Relaxed structures from a DFT study of Mo at the Σ11 (113)[1-10] symmetric tilt grain boundary in fcc Ir

They can include metastable forms and reference structures, such as a clean host or a free molecule. Learned potentials proposed many of the starting structures, and made any amorphous part.

A slab (Ir153Mo), relaxed in r2SCAN with the first 21 atoms held:
154
Lattice="9.5158 -4.5086 0 0 9.0173 0 0 0 37.1" pbc="T T F"
Ir 2.036 0.199 17.839
Ir 4.755 0.199 17.839
Ir 7.474 0.199 17.839
Ir 0.677 4.708 17.839
Ir 3.396 4.707 17.839
Ir 6.114 4.707 17.839
Ir 8.833 4.707 17.839
Ir 7.474 -2.278 19.133
Ir 0.677 2.231 19.133
Ir 3.396 2.231 19.133
Ir 6.114 2.231 19.133
Ir 8.833 2.231 19.133
Ir 2.036 6.739 19.133
Ir 4.755 6.739 19.133
Ir 2.036 0.206 20.416
Ir 4.755 0.206 20.416
Ir 7.474 0.206 20.416
Ir 0.677 4.715 20.416
Ir 3.396 4.715 20.416
Ir 6.114 4.715 20.416
Ir 8.833 4.715 20.416
Ir 4.75 -2.216 6.488
Ir 7.459 -2.209 6.511
Ir 0.684 2.312 6.481
Ir 3.389 2.312 6.48
Ir 6.129 2.299 6.511
Ir 8.838 2.292 6.488
Ir 2.035 6.83 6.483
Ir 0.675 -0.181 7.394
Ir 3.392 -0.181 7.395
Ir 6.1 -0.185 7.395
Ir 8.833 -0.188 7.396
Ir 2.034 4.337 7.389
Ir 4.749 4.321 7.398
Ir 7.482 4.323 7.395
Mo 2.036 1.837 8.614
Ir 6.084 -2.698 8.667
Ir 8.854 -2.696 8.665
Ir 4.733 1.812 8.664
Ir 7.503 1.81 8.667
Ir 0.687 6.325 8.675
Ir 3.384 6.324 8.675
Ir 2.037 -0.576 9.766
Ir 4.752 -0.611 9.792
Ir 7.477 -0.615 9.787
Ir 0.69 3.873 9.781
Ir 3.384 3.873 9.78
Ir 6.114 3.894 9.788
Ir 8.838 3.897 9.792
Ir 7.473 -3.071 10.937
Ir 0.681 1.434 10.941
Ir 3.388 1.435 10.94
Ir 6.112 1.438 10.938
Ir 8.827 1.45 10.953
Ir 2.035 5.915 10.956
Ir 4.758 5.958 10.953
Ir 3.389 -1.024 12.093
Ir 6.114 -1.022 12.096
Ir 8.833 -1.025 12.094
Ir 2.035 3.478 12.099
Ir 4.752 3.483 12.093
Ir 7.471 3.487 12.096
Ir 0.68 7.994 12.093
Ir 8.824 -3.485 13.291
Ir 2.036 1.028 13.272
Ir 4.763 1.022 13.289
Ir 7.474 1.024 13.273
Ir 0.678 5.532 13.278
Ir 3.395 5.532 13.277
Ir 6.114 5.532 13.273
Ir 4.753 -1.438 14.425
Ir 7.473 -1.436 14.424
Ir 0.675 3.069 14.426
Ir 3.396 3.07 14.427
Ir 6.114 3.073 14.424
Ir 8.834 3.07 14.425
Ir 2.036 7.58 14.421
Ir 0.677 0.617 15.58
Ir 3.394 0.618 15.58
Ir 6.111 0.618 15.577
Ir 8.832 0.617 15.579
Ir 2.036 5.126 15.579
Ir 4.755 5.126 15.579
Ir 7.475 5.127 15.577
Ir 6.115 -1.842 16.789
Ir 8.835 -1.842 16.788
Ir 2.037 2.666 16.788
Ir 4.756 2.667 16.787
Ir 7.475 2.666 16.788
Ir 0.678 7.176 16.787
Ir 3.396 7.176 16.787
Ir 6.114 -1.836 21.468
Ir 8.833 -1.836 21.468
Ir 2.036 2.672 21.468
Ir 4.755 2.672 21.468
Ir 7.474 2.672 21.468
Ir 0.677 7.181 21.468
Ir 3.395 7.181 21.468
Ir 0.677 0.624 22.69
Ir 3.396 0.623 22.69
Ir 6.114 0.624 22.691
Ir 8.833 0.623 22.69
Ir 2.036 5.132 22.691
Ir 4.755 5.132 22.69
Ir 7.474 5.132 22.691
Ir 4.755 -1.432 23.815
Ir 7.474 -1.432 23.815
Ir 0.677 3.077 23.815
Ir 3.396 3.077 23.815
Ir 6.115 3.077 23.815
Ir 8.834 3.077 23.815
Ir 2.036 7.586 23.815
Ir 8.833 -3.479 25.004
Ir 2.036 1.029 25.004
Ir 4.755 1.029 25.004
Ir 7.474 1.029 25.004
Ir 0.677 5.538 25.004
Ir 3.396 5.538 25.004
Ir 6.114 5.538 25.004
Ir 3.394 -1.021 26.15
Ir 6.113 -1.021 26.151
Ir 8.832 -1.021 26.151
Ir 2.035 3.488 26.151
Ir 4.754 3.488 26.151
Ir 7.473 3.488 26.151
Ir 0.676 7.996 26.15
Ir 7.474 -3.068 27.311
Ir 0.677 1.441 27.311
Ir 3.396 1.441 27.311
Ir 6.115 1.441 27.311
Ir 8.834 1.441 27.311
Ir 2.037 5.949 27.311
Ir 4.755 5.949 27.312
Ir 2.036 -0.639 28.426
Ir 4.755 -0.639 28.426
Ir 7.474 -0.639 28.426
Ir 0.677 3.87 28.426
Ir 3.396 3.87 28.426
Ir 6.115 3.87 28.426
Ir 8.834 3.87 28.426
Ir 6.112 -2.629 29.715
Ir 8.831 -2.629 29.716
Ir 2.034 1.879 29.715
Ir 4.753 1.879 29.715
Ir 7.472 1.879 29.715
Ir 0.675 6.388 29.716
Ir 3.394 6.388 29.716
Ir 0.677 -0.145 30.602
Ir 3.396 -0.145 30.602
Ir 6.115 -0.145 30.602
Ir 8.833 -0.145 30.602
Ir 2.036 4.364 30.602
Ir 4.755 4.364 30.602
Ir 7.474 4.364 30.602

A slab (Ir153Mo), relaxed in r2SCAN with the first 21 atoms held:
154
Lattice="9.5158 -4.5086 0 0 9.0173 0 0 0 37.1" pbc="T T F"
Ir 2.036 0.199 17.839
Ir 4.755 0.199 17.839
Ir 7.474 0.199 17.839
Ir 0.677 4.708 17.839
Ir 3.396 4.707 17.839
Ir 6.114 4.707 17.839
Ir 8.833 4.707 17.839
Ir 7.474 -2.278 19.133
Ir 0.677 2.231 19.133
Ir 3.396 2.231 19.133
Ir 6.114 2.231 19.133
Ir 8.833 2.231 19.133
Ir 2.036 6.739 19.133
Ir 4.755 6.739 19.133
Ir 2.036 0.206 20.416
Ir 4.755 0.206 20.416
Ir 7.474 0.206 20.416
Ir 0.677 4.715 20.416
Ir 3.396 4.715 20.416
Ir 6.114 4.715 20.416
Ir 8.833 4.715 20.416
Ir 4.755 -2.201 6.493
Ir 7.474 -2.201 6.493
Ir 0.677 2.307 6.493
Ir 3.395 2.307 6.493
Ir 6.114 2.307 6.493
Ir 8.833 2.307 6.493
Ir 2.036 6.816 6.493
Ir 0.674 -0.179 7.389
Ir 3.393 -0.179 7.389
Ir 6.112 -0.179 7.389
Ir 8.83 -0.179 7.389
Ir 2.033 4.329 7.389
Ir 4.752 4.329 7.389
Ir 7.471 4.329 7.389
Ir 6.114 -2.696 8.666
Ir 8.833 -2.696 8.666
Ir 2.036 1.813 8.666
Ir 4.754 1.813 8.666
Ir 7.473 1.813 8.666
Ir 0.676 6.322 8.666
Ir 3.395 6.322 8.666
Ir 2.037 -0.616 9.792
Ir 4.756 -0.616 9.792
Ir 7.475 -0.616 9.792
Ir 0.678 3.893 9.792
Ir 3.397 3.893 9.792
Ir 6.116 3.893 9.792
Ir 8.834 3.893 9.792
Ir 7.472 -3.076 10.943
Ir 0.676 1.433 10.943
Ir 3.394 1.433 10.943
Ir 6.113 1.433 10.943
Ir 8.832 1.433 10.943
Ir 2.035 5.941 10.943
Ir 4.754 5.941 10.943
Ir 3.395 -1.027 12.098
Ir 6.113 -1.027 12.098
Ir 8.832 -1.027 12.098
Ir 2.035 3.482 12.098
Ir 4.754 3.482 12.098
Ir 7.473 3.482 12.098
Ir 0.676 7.991 12.098
Ir 8.833 -3.484 13.276
Ir 2.036 1.025 13.276
Ir 4.755 1.025 13.276
Ir 7.474 1.025 13.275
Ir 0.677 5.533 13.275
Ir 3.396 5.533 13.275
Ir 6.114 5.533 13.275
Ir 4.754 -1.438 14.425
Ir 7.473 -1.438 14.425
Ir 0.676 3.071 14.425
Ir 3.395 3.071 14.425
Ir 6.114 3.071 14.425
Ir 8.832 3.071 14.425
Ir 2.036 7.579 14.424
Ir 0.676 0.617 15.578
Ir 3.394 0.617 15.578
Ir 6.113 0.618 15.577
Ir 8.832 0.617 15.578
Ir 2.035 5.126 15.578
Ir 4.754 5.126 15.578
Ir 7.473 5.126 15.577
Ir 6.115 -1.841 16.788
Ir 8.834 -1.841 16.787
Ir 2.037 2.667 16.787
Ir 4.756 2.667 16.787
Ir 7.475 2.667 16.788
Ir 0.678 7.176 16.787
Ir 3.396 7.176 16.788
Ir 6.112 -1.837 21.465
Ir 8.834 -1.837 21.469
Ir 2.037 2.671 21.471
Ir 4.755 2.671 21.469
Ir 7.476 2.671 21.466
Ir 0.678 7.182 21.469
Ir 3.394 7.181 21.469
Ir 0.677 0.624 22.692
Ir 3.395 0.624 22.693
Ir 6.115 0.623 22.684
Ir 8.834 0.621 22.686
Ir 2.036 5.132 22.69
Ir 4.756 5.13 22.686
Ir 7.473 5.131 22.685
Ir 4.753 -1.433 23.816
Ir 7.471 -1.433 23.816
Ir 0.677 3.076 23.82
Ir 3.396 3.076 23.82
Ir 6.117 3.076 23.816
Ir 8.836 3.076 23.815
Ir 2.037 7.588 23.821
Ir 8.822 -3.483 24.986
Ir 2.036 1.034 25.019
Ir 4.766 1.025 24.985
Ir 7.474 1.025 24.998
Ir 0.673 5.537 25.002
Ir 3.398 5.536 25.002
Ir 6.113 5.534 24.999
Ir 3.395 -1.013 26.153
Ir 6.112 -1.022 26.152
Ir 8.833 -1.026 26.154
Ir 2.034 3.492 26.156
Ir 4.752 3.483 26.155
Ir 7.473 3.486 26.152
Ir 0.675 8.004 26.153
Ir 7.48 -3.073 27.309
Ir 6.109 1.436 27.309
Ir 8.824 1.449 27.3
Ir 2.037 5.948 27.296
Ir 4.765 5.957 27.301
Ir 3.381 1.449 27.351
Ir 0.692 1.45 27.351
Ir 2.035 -0.646 28.446
Ir 4.749 -0.638 28.444
Ir 7.47 -0.641 28.433
Ir 0.677 3.874 28.431
Ir 3.393 3.873 28.431
Ir 6.118 3.868 28.434
Ir 8.839 3.871 28.443
Ir 6.08 -2.634 29.72
Ir 8.829 -2.641 29.693
Mo 2.037 1.857 29.724
Ir 4.756 1.866 29.691
Ir 7.503 1.876 29.721
Ir 0.678 6.361 29.651
Ir 3.392 6.36 29.65
Ir 8.848 -0.161 30.615
Ir 0.683 -0.135 30.632
Ir 3.389 -0.137 30.631
Ir 6.126 -0.136 30.608
Ir 2.034 4.317 30.635
Ir 4.739 4.346 30.614
Ir 7.463 4.373 30.609

A slab (Ir153Mo), relaxed in r2SCAN with the first 21 atoms held:
154
Lattice="9.5158 -4.5086 0 0 9.0173 0 0 0 37.1" pbc="T T F"
Ir 2.036 0.199 17.839
Ir 4.755 0.199 17.839
Ir 7.474 0.199 17.839
Ir 0.677 4.708 17.839
Ir 3.396 4.707 17.839
Ir 6.114 4.707 17.839
Ir 8.833 4.707 17.839
Ir 7.474 -2.278 19.133
Ir 0.677 2.231 19.133
Ir 3.396 2.231 19.133
Ir 6.114 2.231 19.133
Ir 8.833 2.231 19.133
Ir 2.036 6.739 19.133
Ir 4.755 6.739 19.133
Ir 2.036 0.206 20.416
Ir 4.755 0.206 20.416
Ir 7.474 0.206 20.416
Ir 0.677 4.715 20.416
Ir 3.396 4.715 20.416
Ir 6.114 4.715 20.416
Ir 8.833 4.715 20.416
Ir 4.755 -2.203 6.492
Ir 7.473 -2.203 6.492
Ir 0.677 2.305 6.492
Ir 3.395 2.305 6.492
Ir 6.114 2.305 6.492
Ir 8.833 2.305 6.492
Ir 2.036 6.814 6.492
Ir 0.674 -0.181 7.388
Ir 3.393 -0.181 7.388
Ir 6.111 -0.181 7.388
Ir 8.83 -0.181 7.388
Ir 2.033 4.328 7.388
Ir 4.752 4.327 7.388
Ir 7.471 4.328 7.388
Ir 6.114 -2.697 8.665
Ir 8.833 -2.697 8.665
Ir 2.036 1.811 8.665
Ir 4.754 1.811 8.665
Ir 7.473 1.811 8.665
Ir 0.676 6.32 8.665
Ir 3.395 6.32 8.664
Ir 2.037 -0.618 9.791
Ir 4.756 -0.617 9.791
Ir 7.475 -0.617 9.791
Ir 0.678 3.891 9.791
Ir 3.397 3.891 9.791
Ir 6.115 3.891 9.791
Ir 8.834 3.891 9.791
Ir 7.472 -3.077 10.942
Ir 0.675 1.431 10.942
Ir 3.394 1.431 10.942
Ir 6.113 1.431 10.942
Ir 8.832 1.431 10.942
Ir 2.035 5.94 10.942
Ir 4.754 5.94 10.942
Ir 3.394 -1.028 12.097
Ir 6.113 -1.028 12.097
Ir 8.832 -1.028 12.097
Ir 2.035 3.481 12.097
Ir 4.754 3.481 12.097
Ir 7.473 3.481 12.097
Ir 0.676 7.989 12.097
Ir 8.833 -3.485 13.275
Ir 2.036 1.024 13.275
Ir 4.755 1.024 13.275
Ir 7.474 1.024 13.275
Ir 0.677 5.532 13.275
Ir 3.396 5.532 13.275
Ir 6.114 5.532 13.275
Ir 4.755 -1.439 14.424
Ir 7.473 -1.439 14.425
Ir 0.676 3.07 14.424
Ir 3.395 3.07 14.424
Ir 6.114 3.07 14.424
Ir 8.832 3.07 14.424
Ir 2.035 7.579 14.425
Ir 0.675 0.617 15.578
Ir 3.395 0.617 15.578
Ir 6.114 0.617 15.578
Ir 8.832 0.617 15.578
Ir 2.035 5.125 15.578
Ir 4.754 5.126 15.578
Ir 7.473 5.125 15.578
Ir 6.115 -1.842 16.788
Ir 8.834 -1.842 16.788
Ir 2.037 2.667 16.787
Ir 4.756 2.667 16.787
Ir 7.475 2.667 16.788
Ir 0.678 7.176 16.786
Ir 3.396 7.176 16.786
Ir 6.117 -1.835 21.474
Ir 8.836 -1.837 21.469
Ir 2.036 2.671 21.466
Ir 4.752 2.671 21.469
Ir 7.471 2.673 21.474
Ir 0.677 7.18 21.469
Ir 3.395 7.18 21.468
Ir 0.678 0.622 22.691
Ir 3.394 0.622 22.691
Ir 6.114 0.622 22.69
Ir 8.833 0.622 22.689
Ir 2.036 5.129 22.689
Ir 4.755 5.131 22.689
Ir 7.474 5.13 22.69
Ir 4.754 -1.434 23.815
Ir 7.474 -1.433 23.811
Ir 0.679 3.076 23.818
Ir 3.392 3.077 23.818
Ir 6.114 3.076 23.812
Ir 8.834 3.075 23.815
Ir 2.036 7.584 23.816
Ir 8.835 -3.481 25.003
Ir 2.036 1.03 25.012
Ir 4.753 1.027 25.003
Ir 7.473 1.028 25.002
Ir 0.676 5.535 25.008
Ir 3.396 5.535 25.007
Ir 6.115 5.537 25.001
Ir 8.819 -1.025 26.133
Ir 4.765 3.483 26.134
Ir 3.394 -1.022 26.153
Ir 6.111 -1.028 26.153
Ir 2.034 3.49 26.152
Ir 7.473 3.481 26.153
Ir 0.675 7.996 26.154
Ir 7.478 -3.071 27.314
Ir 6.112 1.438 27.315
Ir 8.833 1.435 27.31
Ir 0.677 1.454 27.314
Ir 3.396 1.454 27.313
Ir 2.036 5.944 27.308
Ir 4.756 5.943 27.311
Ir 2.036 -0.668 28.431
Ir 4.752 -0.627 28.421
Ir 7.478 -0.638 28.418
Ir 6.11 3.871 28.418
Ir 8.835 3.881 28.422
Ir 0.694 3.884 28.48
Ir 3.377 3.885 28.479
Ir 6.11 -2.625 29.704
Ir 8.836 -2.623 29.731
Ir 2.035 1.884 29.722
Ir 4.75 1.886 29.729
Ir 7.476 1.884 29.705
Ir 0.701 6.356 29.719
Ir 3.369 6.357 29.72
Ir 0.678 -0.15 30.607
Ir 3.393 -0.15 30.606
Ir 6.101 -0.14 30.599
Ir 8.799 -0.146 30.615
Mo 2.035 4.314 30.635
Ir 4.789 4.363 30.615
Ir 7.486 4.368 30.6
